Relaxed structures from a DFT study of these cases:
- a Si dangling bond (backed by two Si and one O) with added SH near the interface of HfO2/SiO2 on Si(001)
- a Si dangling bond (backed by two Si and one O) near the interface of HfO2/SiO2 on Si(001)

They can include metastable forms and reference structures, such as a clean host or a free molecule. Learned potentials proposed many of the starting structures, and made any amorphous part.

A periodic cell (H4Hf33O130SSi122), relaxed in r2SCAN:
290
Lattice="10.8885 0 0 0 10.8885 0 1.0762 -0.3654 37.9438" pbc="T T T"
O 2.861 2.723 0.124
O 8.326 8.105 0.179
Si 9.466 9.264 0.247
Si 4.039 3.851 0.271
Si 1.597 1.729 0.401
Si 2.009 7.042 0.359
Si 4.109 9.38 0.397
Si 7.206 6.966 0.48
Si 7.516 1.793 0.55
Si 9.188 3.573 0.585
Si 0.249 8.142 1.524
Si 2.832 0.044 1.592
Si 5.681 2.775 1.635
Si 8.49 0.015 1.696
Si 3.035 5.458 1.703
Si 5.639 8.19 1.725
Si 0.107 2.759 1.836
Si 8.314 5.378 1.777
Si 4.278 1.37 2.955
Si 9.792 6.787 2.978
Si 1.538 9.524 2.98
Si 7.041 9.566 3.028
Si 1.569 4.15 3.051
Si 6.935 4.096 3.142
Si 4.351 6.797 3.11
Si 9.791 1.287 3.176
Si 8.411 8.158 4.349
Si 5.636 0.019 4.364
Si 2.936 2.729 4.357
Si 8.357 2.698 4.423
Si 0.222 5.48 4.419
Si 2.92 8.181 4.368
Si 5.653 5.46 4.517
Si 0.264 10.828 4.475
Si 4.294 9.534 5.745
Si 1.615 1.363 5.77
Si 6.988 1.353 5.763
Si 4.258 4.071 5.783
Si 9.744 4.082 5.757
Si 1.576 6.833 5.761
Si 7.066 6.828 5.787
Si 9.742 9.488 5.777
Si 2.96 0.008 7.142
Si 8.367 -0.014 7.097
Si 0.223 2.717 7.116
Si 5.644 2.719 7.119
Si 8.403 5.44 7.144
Si 2.916 5.46 7.117
Si 0.213 8.144 7.141
Si 5.67 8.182 7.121
Si 9.725 1.347 8.458
Si 4.322 1.37 8.508
Si 1.57 4.103 8.479
Si 7.01 4.071 8.476
Si 4.301 6.799 8.474
Si 9.754 6.796 8.521
Si 1.581 9.508 8.475
Si 7.034 9.537 8.493
Si 11.064 -0.047 9.801
Si 8.354 2.694 9.834
Si 2.966 2.774 9.826
Si 5.66 5.435 9.836
Si 2.958 8.166 9.844
Si 5.697 0.014 9.858
Si 11.106 5.431 9.872
Si 8.379 8.166 9.864
Si 1.574 1.345 11.041
Si 9.69 4.07 11.18
Si 1.595 6.804 11.209
Si 6.996 6.803 11.203
Si 4.36 9.521 11.19
Si 7.034 1.348 11.274
Si 4.335 4.103 11.257
Si 9.721 9.521 11.257
Si 2.967 0.065 12.398
Si 11.063 2.61 12.389
Si 5.691 2.725 12.647
Si 8.336 5.446 12.561
Si 2.987 5.509 12.596
Si 5.692 8.166 12.619
Si 11.119 8.154 12.577
Si 8.338 -0.051 12.681
Si 1.552 3.981 13.639
Si 1.667 9.591 13.757
Si 4.29 1.306 13.911
Si 9.782 1.322 13.916
Si 9.721 6.802 13.92
Si 7.018 4.119 14.034
Si 4.254 6.938 14.052
Si 7.015 9.472 14.139
Si 10.959 5.143 14.965
Si 2.632 2.49 15.06
Si 0.543 0.176 15.156
Si 8.747 2.973 15.193
Si 3.297 8.811 15.239
Si 5.121 10.414 15.228
Si 5.843 5.769 15.31
Si 8.241 7.837 15.46
O 1.566 1.371 15.593
O 9.894 4.077 15.673
O 7.059 6.76 15.773
S 1.671 6.028 16.063
O 3.066 3.262 16.421
O 8.194 2.2 16.524
H 5.41 -0.024 16.62
O 11.171 10.278 16.58
O 5.102 5.415 16.717
O 2.55 8.819 16.741
H 1.036 6.873 16.878
O 8.91 8.096 16.951
Si 1.275 9.433 17.562
O 6.444 3.543 17.874
Si 7.837 2.73 18.012
Si 2.578 3.366 17.962
O 10.056 5.924 17.986
O 1.032 3.892 18.129
Si 5.29 4.651 18.119
Si 9.781 7.514 18.199
O 11.23 8.258 18.2
O 9.182 3.507 18.518
O 2.707 1.893 18.601
O 3.799 4.228 18.63
Si 10.488 4.492 18.66
O 1.885 10.293 18.779
O 7.428 1.518 18.976
O 5.936 5.567 19.292
Si 2.055 0.803 19.578
O 9.009 7.755 19.63
O 0.57 1.366 19.941
O 6.666 10.089 19.992
O 10.702 4.774 20.227
Si 7.528 0.566 20.264
O 9.13 0.296 20.432
Si 6.368 5.204 20.812
O 2.924 0.602 20.918
Si 10.376 1.076 21.078
O 7.813 4.556 21.101
Si 9.19 8.014 21.228
Hf 5.985 8.824 21.322
O 5.264 4.175 21.446
O 6.364 6.684 21.505
O 10.357 8.981 21.582
O 7.077 1.224 21.661
O 3.237 5.78 21.671
Hf 9.704 4.492 21.84
O 10.005 2.449 21.931
O 4.13 8.256 21.889
O 9.314 6.606 22.085
O 7.847 8.59 22.053
O 2.833 3.165 22.191
Si 3.872 4.388 22.205
O 1.532 7.719 22.158
O 11.016 0.306 22.355
Si 2.997 7.208 22.376
O 5.379 10.301 22.586
Hf 3.136 1.059 22.826
Hf 0.675 9.258 23.132
O 11.28 4.842 23.155
Hf 7.569 6.657 23.331
O 2.565 9.974 23.307
Hf 6.565 0.871 23.549
O 4.896 1.989 23.599
O 1.568 1.835 23.752
O 6.455 5.032 23.822
O 3.824 4.628 23.861
Hf 10.415 1.561 23.98
O 8.389 2.002 24.022
O 8.845 4.886 23.955
O 5.867 7.639 24.038
O 3.332 7.231 24.052
Hf 4.424 9.213 24.13
Hf 1.83 3.852 24.184
Hf 10.415 6.054 24.741
O 11.446 7.849 24.666
O 10.617 10.617 24.743
O 8.712 7.47 24.79
O 6.205 10.167 24.9
Hf 7.488 3.63 25.017
Hf 5.028 5.948 24.988
O 3.702 0.365 25.059
O 10.981 3.102 25.27
O 1.365 5.503 25.477
O 6.566 1.69 25.563
Hf 4.532 2.223 25.739
O 2.703 3.031 25.907
O 5.575 4.035 25.933
Hf 2.143 7.338 26.012
O 3.704 8.795 26.034
O 6.685 6.291 26.328
O 3.747 6.045 26.511
O 8.585 9.785 26.529
O 9.772 6.012 26.614
Hf 6.801 -0.23 26.765
O 1.439 0.792 26.85
Hf 8.282 7.604 26.787
Hf 10.504 10.434 26.795
O 7.982 3.774 26.91
O 1.266 9.136 26.872
Hf 3.004 10.492 26.908
O 9.907 1.468 27.032
Hf 0.924 2.732 27.163
O 4.677 0.899 27.359
O 6.478 8.828 27.56
Hf 6.494 4.93 27.895
O 9.959 7.962 28.023
O 1.933 6.922 28.074
O 7.254 1.145 28.199
O 10.374 3.929 28.207
O 2.225 3.808 28.322
Hf 8.861 2.509 28.379
O 4.891 3.673 28.447
Hf 3.362 5.488 28.493
O 8.006 6.188 28.553
Hf 9.938 5.869 28.754
O 5.209 6.398 28.851
O 2.756 9.738 28.867
O 10.605 10.349 28.877
Hf 11.708 8.527 28.979
Hf 5.585 1.891 29.209
O 0.912 1.881 29.347
O 7.284 3.484 29.406
Hf 5.751 8.339 29.391
O 5.396 10.496 29.663
O 3.714 1.519 29.898
O 11.055 6.949 30.113
Hf 2.344 2.983 30.201
O 9.266 1.896 30.273
O 2.896 5.124 30.381
O 7.366 8.212 30.369
Hf 3.592 10.375 30.522
Hf 10.886 0.504 30.586
O 9.522 4.68 30.741
O 4.387 8.481 30.888
O 0.908 9.374 30.886
O 5.837 2.514 31.238
Hf 7.915 3.257 31.395
O 1.93 0.869 31.604
O 1.041 3.701 31.651
Si 7.696 8.414 31.938
Si 10.562 4.516 31.957
O 3.488 3.39 32.071
O 7.057 4.94 32.072
Hf 11.15 7.879 32.138
O 9.158 7.854 32.2
O 9.866 0.102 32.274
O 2.38 7.222 32.256
O 7.446 9.963 32.306
Si 4.817 2.607 32.512
Hf 2.5 5.195 32.458
O 7.794 1.717 32.625
O 11.221 5.826 32.622
O 3.194 9.846 32.697
O 6.486 7.601 32.757
Si 8.393 0.256 32.917
O 4.245 1.123 32.88
O 4.709 5.953 32.942
Si 2.731 0.484 32.991
Hf 4.041 7.962 32.957
O 9.745 3.6 33.06
Si 6.359 5.947 33.09
O 5.43 3.321 33.844
O 11.183 8.728 33.927
O 1.909 0.784 34.312
O 2.423 5.204 34.418
O 8.248 0.07 34.539
O 7.171 5.842 34.502
Si 9.967 3.444 34.721
O 3.399 7.623 34.813
O 11.493 2.889 35.061
O 8.772 2.516 35.25
O 9.243 7.471 35.234
O 3.473 2.545 35.321
O 9.625 4.919 35.274
Si 1.942 1.963 35.436
Si 5.1 2.8 35.371
Si 2.426 6.457 35.437
Si 10.74 8.142 35.356
O 6.184 1.571 35.517
Si 8.471 6.064 35.465
Si 7.797 1.245 35.552
O 11.807 6.984 35.725
O 5.431 3.809 36.611
O 10.796 9.227 36.595
O 1.852 1.271 36.899
O 2.856 5.885 36.898
O 8.148 0.78 37.049
O 7.852 5.994 36.965
H 5.836 9.584 37.129
H 10.75 3.631 37.2
O 4.105 7.877 37.865

A periodic cell (H4Hf33O130SSi122), relaxed in r2SCAN:
290
Lattice="10.8885 0 0 0 10.8885 0 1.0762 -0.3654 37.9438" pbc="T T T"
O 2.861 2.726 0.129
O 8.325 8.109 0.185
Si 4.039 3.854 0.276
Si 9.466 9.267 0.252
Si 1.597 1.732 0.404
Si 2.008 7.045 0.362
Si 4.109 9.383 0.402
Si 7.205 6.969 0.484
Si 7.516 1.796 0.554
Si 9.188 3.575 0.59
Si 0.248 8.144 1.528
Si 2.831 0.047 1.596
Si 5.68 2.778 1.64
Si 8.488 0.017 1.7
Si 3.033 5.46 1.707
Si 5.638 8.192 1.73
Si 0.106 2.761 1.84
Si 8.313 5.38 1.782
Si 4.277 1.372 2.96
Si 9.79 6.789 2.982
Si 1.537 9.525 2.985
Si 7.04 9.568 3.032
Si 6.934 4.098 3.146
Si 1.567 4.152 3.056
Si 4.349 6.799 3.115
Si 9.79 1.289 3.18
Si 5.634 0.02 4.368
Si 2.934 2.731 4.361
Si 8.355 2.699 4.428
Si 0.219 5.481 4.423
Si 2.918 8.182 4.373
Si 8.409 8.159 4.354
Si 5.651 5.461 4.522
Si 0.262 10.83 4.48
Si 1.613 1.364 5.776
Si 6.986 1.353 5.768
Si 4.256 4.073 5.788
Si 9.741 4.083 5.762
Si 1.574 6.833 5.766
Si 7.065 6.829 5.792
Si 4.293 9.536 5.75
Si 9.74 9.488 5.782
Si 2.958 0.009 7.147
Si 8.365 -0.014 7.101
Si 0.221 2.719 7.121
Si 5.642 2.719 7.124
Si 8.4 5.441 7.149
Si 2.913 5.461 7.123
Si 0.211 8.143 7.146
Si 5.668 8.184 7.127
Si 9.722 1.347 8.462
Si 4.321 1.371 8.514
Si 1.568 4.103 8.485
Si 7.006 4.071 8.481
Si 4.298 6.8 8.478
Si 9.751 6.796 8.527
Si 1.579 9.508 8.479
Si 7.032 9.537 8.499
Si 11.062 -0.048 9.803
Si 8.35 2.693 9.838
Si 2.963 2.773 9.832
Si 5.654 5.436 9.841
Si 2.956 8.168 9.85
Si 5.695 0.015 9.865
Si 11.103 5.431 9.879
Si 8.376 8.165 9.871
Si 1.573 1.34 11.045
Si 9.687 4.066 11.185
Si 1.591 6.808 11.215
Si 6.99 6.802 11.207
Si 4.358 9.523 11.198
Si 7.032 1.349 11.282
Si 4.33 4.104 11.263
Si 9.721 9.521 11.261
Si 2.964 0.065 12.41
Si 11.059 2.601 12.39
Si 8.329 5.441 12.562
Si 2.983 5.513 12.602
Si 5.692 8.169 12.625
Si 11.117 8.156 12.585
Si 8.34 -0.052 12.687
Si 5.687 2.728 12.654
Si 1.548 3.977 13.633
Si 1.668 9.589 13.771
Si 4.291 1.307 13.921
Si 9.786 1.313 13.926
Si 9.714 6.795 13.916
Si 7.017 4.116 14.043
Si 4.255 6.943 14.058
Si 7.021 9.468 14.145
Si 10.956 5.132 14.95
Si 2.625 2.494 15.061
Si 0.549 0.172 15.176
Si 8.747 2.965 15.197
Si 5.131 10.415 15.232
Si 5.845 5.772 15.315
Si 3.302 8.821 15.258
Si 8.246 7.83 15.47
O 1.569 1.375 15.608
O 9.893 4.072 15.669
O 7.057 6.759 15.792
H 2.502 5.398 16.013
S 1.465 6.245 16.127
O 3.033 3.313 16.412
O 8.201 2.193 16.531
H 5.423 -0.022 16.624
O 11.185 10.271 16.596
O 5.077 5.418 16.716
O 2.593 8.87 16.771
O 8.927 8.096 16.949
Si 1.284 9.42 17.586
O 6.47 3.574 17.856
Si 7.85 2.737 18.016
Si 2.578 3.359 17.972
O 10.023 5.92 18.005
O 1.047 3.918 18.124
Si 5.299 4.656 18.12
Si 9.799 7.516 18.203
O 11.234 8.265 18.229
O 9.206 3.492 18.524
O 2.704 1.876 18.574
O 3.813 4.208 18.631
Si 10.494 4.501 18.665
O 1.875 10.287 18.811
O 7.41 1.542 18.987
O 5.931 5.576 19.293
Si 2.059 0.804 19.583
O 9.01 7.767 19.63
O 0.585 1.394 19.951
O 6.673 10.103 19.996
O 10.717 4.771 20.233
Si 7.533 0.581 20.267
O 9.139 0.321 20.42
Si 6.371 5.216 20.814
O 2.941 0.627 20.918
Si 10.382 1.094 21.078
O 7.817 4.567 21.095
Si 9.192 8.024 21.225
Hf 5.989 8.837 21.323
O 5.268 4.186 21.449
O 6.365 6.695 21.505
O 10.354 8.995 21.591
O 7.09 1.231 21.67
O 3.243 5.794 21.673
Hf 9.708 4.506 21.841
O 10.006 2.462 21.938
O 4.134 8.27 21.893
O 9.316 6.617 22.085
O 7.849 8.599 22.055
O 2.836 3.18 22.195
Si 3.876 4.402 22.209
O 1.536 7.732 22.159
O 11.02 0.319 22.353
Si 3 7.221 22.378
O 5.384 10.313 22.589
Hf 3.141 1.073 22.829
Hf 0.677 9.27 23.133
O 11.283 4.855 23.158
Hf 7.572 6.67 23.332
O 2.569 9.988 23.307
Hf 6.569 0.882 23.555
O 4.901 2.002 23.604
O 1.57 1.848 23.754
O 6.459 5.045 23.824
O 3.827 4.642 23.865
Hf 10.418 1.573 23.98
O 8.392 2.014 24.029
O 8.848 4.899 23.957
O 5.87 7.651 24.04
O 3.334 7.244 24.054
Hf 4.426 9.225 24.131
Hf 1.833 3.864 24.187
Hf 10.417 6.066 24.743
O 11.448 7.861 24.667
O 10.62 10.629 24.744
O 8.714 7.482 24.793
O 6.207 10.177 24.904
Hf 7.491 3.642 25.02
Hf 5.032 5.961 24.991
O 3.705 0.377 25.063
O 10.984 3.114 25.272
O 1.368 5.515 25.48
O 6.569 1.7 25.568
Hf 4.535 2.235 25.744
O 2.706 3.042 25.91
O 5.579 4.047 25.935
Hf 2.145 7.35 26.014
O 3.706 8.807 26.035
O 6.688 6.301 26.331
O 3.749 6.057 26.513
O 8.589 9.796 26.532
O 9.774 6.022 26.617
Hf 6.804 -0.22 26.77
Hf 8.285 7.614 26.791
Hf 10.508 10.445 26.796
O 1.441 0.803 26.851
O 7.985 3.785 26.913
O 1.268 9.147 26.874
Hf 3.007 10.503 26.91
O 9.91 1.479 27.035
Hf 0.926 2.743 27.165
O 4.68 0.909 27.363
O 6.482 8.838 27.564
Hf 6.497 4.939 27.897
O 9.96 7.971 28.027
O 1.935 6.933 28.077
O 7.257 1.154 28.204
O 10.377 3.939 28.21
O 2.228 3.818 28.325
Hf 8.864 2.52 28.383
O 4.894 3.681 28.447
Hf 3.363 5.499 28.495
O 8.008 6.197 28.556
Hf 9.94 5.879 28.757
O 5.211 6.407 28.854
O 2.758 9.748 28.87
O 10.607 10.36 28.879
Hf 0.821 8.536 28.982
Hf 5.587 1.9 29.212
O 0.914 1.891 29.35
O 7.286 3.493 29.409
Hf 5.753 8.347 29.394
O 5.399 10.505 29.666
O 3.717 1.528 29.902
O 11.058 6.958 30.117
Hf 2.346 2.992 30.203
O 9.268 1.905 30.277
O 2.899 5.133 30.384
O 7.367 8.22 30.373
Hf 3.594 10.384 30.525
Hf 10.888 0.514 30.588
O 9.524 4.688 30.744
O 4.389 8.489 30.891
O 0.909 9.383 30.889
O 5.839 2.522 31.241
Hf 7.917 3.265 31.398
O 1.932 0.878 31.607
O 1.043 3.71 31.653
Si 7.698 8.422 31.941
Si 10.564 4.524 31.961
O 3.49 3.399 32.074
O 7.059 4.948 32.075
Hf 11.152 7.887 32.14
O 9.159 7.863 32.204
O 9.868 0.111 32.276
O 2.382 7.231 32.26
O 7.448 9.971 32.308
Si 4.818 2.616 32.515
Hf 2.502 5.204 32.46
O 7.795 1.725 32.629
O 11.222 5.834 32.626
O 3.195 9.854 32.7
O 6.488 7.609 32.761
Si 8.395 0.264 32.919
O 4.246 1.132 32.883
O 4.711 5.962 32.944
Si 2.732 0.492 32.994
Hf 4.042 7.97 32.96
O 9.748 3.608 33.063
Si 6.361 5.956 33.093
O 5.43 3.328 33.848
O 11.184 8.734 33.932
O 1.909 0.791 34.314
O 2.425 5.21 34.42
O 8.249 0.077 34.542
O 7.172 5.849 34.506
Si 9.969 3.451 34.725
O 3.4 7.63 34.817
O 11.495 2.896 35.066
O 9.244 7.477 35.239
O 8.774 2.522 35.254
O 3.474 2.551 35.326
O 9.625 4.925 35.278
Si 1.942 1.969 35.44
Si 5.101 2.807 35.374
Si 2.428 6.463 35.44
Si 10.742 8.148 35.36
O 6.185 1.578 35.52
Si 8.472 6.07 35.469
Si 7.799 1.252 35.555
O 11.809 6.99 35.729
O 5.432 3.813 36.616
O 10.796 9.232 36.6
O 1.853 1.276 36.903
O 2.857 5.889 36.901
O 7.852 5.998 36.969
O 8.149 0.785 37.052
H 5.835 9.588 37.135
H 10.75 3.634 37.206
O 4.105 7.88 37.87

A periodic cell (H4Hf33O130SSi122), relaxed in r2SCAN:
290
Lattice="10.8885 0 0 0 10.8885 0 1.0762 -0.3654 37.9438" pbc="T T T"
O 2.82 2.729 0.126
O 8.277 8.115 0.178
Si 9.428 9.263 0.245
Si 4.003 3.849 0.272
Si 1.558 1.729 0.396
Si 1.965 7.039 0.356
Si 4.06 9.384 0.399
Si 7.477 1.792 0.549
Si 7.165 6.967 0.472
Si 9.142 3.573 0.585
Si 0.2 8.135 1.524
Si 2.782 0.046 1.595
Si 5.635 2.768 1.635
Si 8.444 0.011 1.695
Si 2.988 5.455 1.701
Si 5.589 8.185 1.718
Si 0.06 2.755 1.83
Si 8.263 5.378 1.778
Si 4.225 1.371 2.957
Si 1.515 4.15 3.047
Si 9.736 6.787 2.979
Si 1.481 9.524 2.979
Si 6.987 9.565 3.023
Si 6.88 4.096 3.141
Si 4.294 6.799 3.108
Si 9.738 1.289 3.174
Si 8.349 8.156 4.35
Si 5.578 0.015 4.362
Si 2.876 2.729 4.356
Si 8.299 2.695 4.422
Si 0.162 5.476 4.416
Si 2.861 8.182 4.366
Si 5.588 5.456 4.514
Si 0.203 10.826 4.476
Si 4.229 9.537 5.745
Si 1.551 1.366 5.769
Si 6.926 1.351 5.762
Si 4.193 4.069 5.785
Si 9.679 4.083 5.756
Si 1.511 6.834 5.756
Si 6.994 6.829 5.785
Si 9.676 9.489 5.778
Si 2.892 0.011 7.141
Si 8.297 -0.018 7.101
Si 5.576 2.711 7.12
Si 11.043 2.718 7.117
Si 8.323 5.435 7.136
Si 2.846 5.461 7.113
Si 11.031 8.14 7.138
Si 5.598 8.185 7.124
Si 9.65 1.35 8.458
Si 4.255 1.365 8.515
Si 1.497 4.109 8.478
Si 6.935 4.066 8.478
Si 4.224 6.8 8.472
Si 9.661 6.798 8.508
Si 1.507 9.512 8.467
Si 6.959 9.539 8.502
Si 10.986 -0.05 9.794
Si 8.272 2.685 9.841
Si 2.903 2.784 9.821
Si 5.582 5.436 9.832
Si 2.877 8.17 9.838
Si 5.62 0.007 9.882
Si 10.999 5.429 9.853
Si 8.293 8.158 9.872
Si 1.505 1.348 11.012
Si 9.598 4.067 11.185
Si 1.461 6.83 11.168
Si 6.906 6.792 11.217
Si 4.283 9.496 11.211
Si 6.951 1.353 11.303
Si 4.257 4.123 11.263
Si 9.628 9.53 11.253
Si 2.892 0.074 12.374
Si 10.989 2.597 12.362
Si 2.841 5.539 12.529
Si 8.242 5.438 12.581
Si 11.014 8.172 12.581
Si 8.25 -0.072 12.706
Si 5.62 2.756 12.678
Si 5.604 8.121 12.67
Si 1.475 3.979 13.596
Si 1.562 9.639 13.734
Si 4.22 1.304 13.887
Si 9.736 1.299 13.897
Si 9.62 6.799 13.92
Si 3.986 6.997 14.03
Si 7 4.084 14.101
Si 6.942 9.425 14.182
Si 10.897 5.144 14.912
Si 2.574 2.507 15.019
Si 0.488 0.214 15.171
Si 8.751 2.946 15.18
O 4.569 5.965 15.175
Si 3.184 8.896 15.217
Si 5.052 10.429 15.22
Si 8.18 7.79 15.54
O 1.51 1.416 15.612
O 9.867 4.079 15.661
Si 5.98 5.463 15.798
H 2.431 5.481 15.991
O 7.004 6.729 15.952
S 1.379 6.313 16.054
O 3.058 3.337 16.334
O 8.233 2.188 16.528
H 5.318 0.004 16.612
O 11.119 10.309 16.586
O 2.522 8.904 16.744
O 8.936 8.086 16.977
Si 1.247 9.493 17.577
Si 2.692 3.462 17.912
Si 5.53 4.691 18.009
Si 7.994 2.671 18.052
O 6.588 3.467 18.084
O 1.166 4.026 18.105
O 10.069 5.941 18.058
Si 9.821 7.537 18.238
O 11.227 8.344 18.274
O 3.961 4.372 18.41
O 9.352 3.454 18.505
O 2.825 2.018 18.612
Si 10.592 4.52 18.675
O 1.901 10.419 18.725
O 7.638 1.404 18.952
O 6.066 5.637 19.233
Si 2.135 0.901 19.549
O 9.039 7.778 19.668
O 0.659 1.478 19.94
O 6.79 10.042 19.999
Si 7.668 0.506 20.276
O 10.802 4.753 20.251
O 9.27 0.255 20.48
Si 6.446 5.216 20.761
O 3.012 0.641 20.873
Si 10.495 1.096 21.081
O 7.882 4.55 21.067
Si 9.234 8.018 21.262
Hf 6.051 8.804 21.323
O 5.313 4.202 21.376
O 6.432 6.675 21.496
O 7.182 1.19 21.649
O 10.384 8.993 21.649
O 3.278 5.784 21.658
Hf 9.762 4.492 21.841
O 4.191 8.249 21.878
O 10.072 2.444 21.951
O 9.369 6.598 22.095
O 1.589 7.733 22.147
O 7.893 8.578 22.1
O 2.896 3.171 22.159
Si 3.933 4.394 22.173
O 11.184 0.331 22.334
Si 3.05 7.211 22.367
O 5.446 10.292 22.574
Hf 3.188 1.067 22.794
Hf 0.748 9.268 23.14
O 11.337 4.848 23.156
Hf 7.619 6.646 23.338
O 2.648 9.98 23.29
Hf 6.628 0.862 23.532
O 4.952 1.975 23.572
O 1.648 1.859 23.765
O 3.891 4.624 23.834
O 6.507 5.017 23.816
Hf 10.488 1.574 23.971
O 8.454 1.995 24.025
O 8.9 4.88 23.956
O 3.382 7.229 24.044
O 5.916 7.628 24.034
Hf 4.482 9.216 24.124
Hf 1.896 3.867 24.18
Hf 10.467 6.056 24.739
O 11.504 7.851 24.666
O 10.674 10.624 24.725
O 8.765 7.466 24.792
O 6.262 10.165 24.89
Hf 7.542 3.621 25.014
Hf 5.076 5.94 24.981
O 3.757 0.365 25.063
O 11.034 3.108 25.263
O 6.614 1.687 25.548
O 1.417 5.506 25.478
Hf 4.578 2.218 25.721
O 2.76 3.046 25.907
O 5.625 4.031 25.93
Hf 2.196 7.342 26.012
O 3.753 8.799 26.029
O 6.732 6.291 26.32
O 3.797 6.043 26.506
O 8.639 9.785 26.519
O 9.822 6.011 26.613
Hf 6.858 -0.226 26.755
O 1.487 0.799 26.839
Hf 8.329 7.602 26.785
Hf 10.556 10.442 26.784
O 8.028 3.775 26.908
O 1.314 9.142 26.868
Hf 3.053 10.498 26.905
O 9.952 1.473 27.023
Hf 0.969 2.738 27.156
O 4.72 0.915 27.357
O 6.524 8.838 27.555
Hf 6.536 4.932 27.887
O 10.002 7.96 28.022
O 1.984 6.929 28.072
O 7.295 1.147 28.193
O 10.417 3.929 28.204
O 2.263 3.811 28.32
Hf 8.905 2.51 28.375
O 4.929 3.689 28.448
Hf 3.409 5.487 28.491
O 8.048 6.188 28.545
Hf 9.979 5.868 28.751
O 5.25 6.407 28.845
O 2.796 9.745 28.868
O 10.644 10.353 28.864
Hf 0.86 8.528 28.975
Hf 5.619 1.897 29.198
O 0.942 1.882 29.339
O 7.319 3.48 29.399
Hf 5.779 8.348 29.381
O 5.432 10.507 29.661
O 3.746 1.528 29.892
O 11.096 6.948 30.11
Hf 2.37 2.985 30.197
O 9.298 1.898 30.272
O 2.927 5.128 30.376
O 7.392 8.212 30.36
Hf 3.63 10.386 30.52
Hf 10.914 0.505 30.579
O 9.546 4.684 30.733
O 4.42 8.49 30.887
O 0.927 9.377 30.882
O 5.86 2.521 31.234
Hf 7.939 3.259 31.389
O 1.954 0.874 31.593
O 1.061 3.707 31.644
Si 7.717 8.411 31.93
Si 10.583 4.521 31.952
O 3.505 3.392 32.066
O 7.073 4.94 32.061
Hf 11.169 7.882 32.132
O 2.398 7.229 32.25
O 9.177 7.847 32.191
O 9.889 0.102 32.267
O 7.469 9.96 32.298
Hf 2.52 5.2 32.449
Si 4.836 2.612 32.505
O 7.814 1.715 32.615
O 11.24 5.83 32.62
O 6.505 7.599 32.747
O 3.212 9.85 32.694
Si 8.414 0.255 32.908
O 4.264 1.126 32.873
O 4.722 5.956 32.929
Si 2.748 0.488 32.984
Hf 4.057 7.966 32.952
O 9.757 3.606 33.051
Si 6.372 5.947 33.077
O 5.435 3.328 33.843
O 11.184 8.734 33.924
O 1.914 0.787 34.297
O 2.435 5.205 34.41
O 8.258 0.072 34.531
O 7.173 5.837 34.493
Si 9.969 3.446 34.713
O 3.41 7.621 34.809
O 11.494 2.892 35.054
O 8.772 2.518 35.24
O 9.241 7.469 35.228
O 3.472 2.54 35.316
O 9.625 4.92 35.27
Si 10.738 8.143 35.349
Si 1.939 1.962 35.426
Si 5.098 2.8 35.365
Si 2.43 6.459 35.427
Si 7.797 1.247 35.539
O 6.183 1.572 35.504
Si 8.469 6.062 35.458
O 11.811 6.989 35.712
O 5.416 3.8 36.615
O 10.778 9.22 36.596
O 1.833 1.268 36.886
O 2.841 5.88 36.892
O 8.134 0.783 37.04
O 7.837 5.99 36.953
H 5.783 9.592 37.132
H 10.702 3.63 37.199
O 4.05 7.886 37.87
